Relaxed structures: Pa-3 PdAs2(100) on P4/mmm Sr2Nb5O9(001)

1 cell of PdAs2(100) on 2 of Sr2Nb5O9(001), with [001] along [110]; the film is strained by −2.6% and −2.6% in the plane and +1.8% along its normal. The learned potential PET-MAD placed the film on the substrate, for up to three pairs of terminations. DFT then relaxed up to 6 Å on each side of the interface, with the rest of the substrate held and the rest of the film rigid, and the same atoms of each slab alone.

The interface (16 As, 10 Nb, 18 O, 8 Pd and 4 Sr atoms), relaxed in r2SCAN+rVV10:
56
Lattice="4.14 4.14 0 -4.14 4.14 0 0 0 38.4" pbc="T T F"
O 0.001 2.073 7.517
O -2.075 4.143 7.514
O 2.065 4.143 7.514
O 0.001 6.213 7.517
Nb -2.065 2.077 7.635
Nb 2.075 2.077 7.635
Nb 0.001 2.069 9.574
Nb -2.067 4.134 9.575
Nb 2.073 4.134 9.575
Nb 0.001 6.209 9.574
O -4.139 4.139 9.698
O 0.001 4.139 9.698
Nb -2.068 2.071 11.615
Nb -2.068 6.21 11.615
O 0 2.07 11.764
O -2.07 4.14 11.764
O 2.07 4.14 11.764
O 0 6.21 11.764
Sr -0.114 4.092 13.541
Sr -0.074 8.165 13.57
O -2.193 2.275 13.695
O -1.781 6.151 13.704
O 0.032 2.019 15.218
O 1.953 4.162 15.305
Nb 1.892 1.943 15.625
Nb 1.922 6.054 15.63
O -2.084 4.151 15.752
O 0.011 6.163 15.903
O -1.546 1.863 17.357
O 1.822 2.465 17.414
Sr -0.225 3.905 17.614
Sr 3.648 3.947 18.171
As -1.991 4.183 20.177
As 1.229 5.144 20.154
Pd -0.907 2.096 21.018
Pd -0.874 6.192 21.011
As 1.159 3.221 21.59
As -3.901 4.129 21.613
As -1.917 1.981 23.286
As -0.972 5.174 23.283
Pd -3.035 4.065 24.018
Pd 1.115 4.055 24.012
As -0.028 2.004 24.74
As -0.947 7.058 24.74
As -2.086 4.047 26.323
As 1.096 5.003 26.323
Pd -0.977 1.973 27.057
Pd -0.975 6.114 27.06
As 1.087 3.099 27.789
As -3.989 4.038 27.789
As -1.851 1.984 29.474
As -0.962 5.239 29.476
Pd 1.128 4.033 30.049
Pd -3.052 4.078 30.048
As 0.071 1.999 30.908
As -0.946 7.156 30.911

The strained slab of Pa-3 PdAs2(100) alone (16 As and 8 Pd atoms), relaxed in r2SCAN+rVV10:
24
Lattice="4.14 4.14 0 -4.14 4.14 0 0 0 24" pbc="T T F"
As -1.904 4.194 6.646
As 1.232 5.198 6.646
Pd -0.888 2.109 7.55
Pd -0.854 6.214 7.55
As 1.193 3.279 8.081
As -3.824 4.155 8.081
As -1.902 1.994 9.748
As -0.969 5.201 9.748
Pd -3.027 4.089 10.475
Pd 1.125 4.076 10.475
As -0.003 2.018 11.203
As -0.945 7.101 11.204
As -2.052 4.095 12.794
As 1.129 5.05 12.793
Pd -0.944 2.02 13.527
Pd -0.941 6.161 13.53
As 1.121 3.147 14.259
As -3.955 4.086 14.26
As -1.817 2.031 15.944
As -0.928 5.287 15.946
Pd -3.018 4.125 16.518
Pd 1.161 4.081 16.52
As 0.105 2.047 17.379
As -0.912 7.204 17.382

The interface (16 As, 10 Nb, 18 O, 8 Pd and 4 Sr atoms), relaxed in r2SCAN+rVV10:
56
Lattice="4.14 4.14 0 -4.14 4.14 0 0 0 38.4" pbc="T T F"
O 2.045 2.054 7.51
O 2.045 6.194 7.51
Sr -4.123 4.144 7.847
Sr 0.017 4.144 7.847
Nb -2.069 2.069 9.459
O -0.003 2.071 9.457
O -2.065 4.136 9.457
O 2.075 4.136 9.457
Nb -2.069 6.209 9.459
O -0.003 6.211 9.457
O 2.061 2.063 11.413
O 2.061 6.204 11.413
Sr -4.135 4.143 11.642
Sr 0.005 4.143 11.642
O 0 2.071 13.336
O -2.07 4.139 13.331
O 2.071 4.14 13.336
O -0.001 6.21 13.331
Nb -2.068 2.069 13.527
Nb 2.068 2.073 13.527
O -0.002 0.002 15.446
O 0.002 4.139 15.446
Nb 0.001 2.069 15.526
Nb -2.07 4.14 15.521
Nb 2.069 4.14 15.526
Nb 0.001 6.211 15.521
O -2.069 4.147 17.537
O 0.007 6.208 17.537
Nb -2.066 2.083 17.598
O 0.008 2.074 17.575
O 2.072 4.149 17.575
Nb -2.059 6.216 17.598
As -2.481 2.601 20.199
As -1.541 5.802 20.198
Pd -0.474 3.702 21.041
Pd -0.44 7.808 21.042
As 0.666 1.614 21.621
As 1.612 4.809 21.62
As -1.473 3.602 23.284
As -0.54 6.81 23.285
Pd 1.539 1.557 23.992
Pd 1.554 5.681 23.992
As 0.419 3.63 24.741
As 3.628 4.562 24.742
As -1.64 5.686 26.314
As 1.542 6.641 26.314
Pd -0.532 3.611 27.048
Pd 3.611 3.612 27.05
As 0.597 1.537 27.78
As 1.533 4.737 27.78
As -1.405 3.622 29.465
As -0.516 6.877 29.467
Pd 1.534 1.576 30.039
Pd 1.574 5.671 30.04
As -0.5 0.514 30.902
As 0.517 3.637 30.899
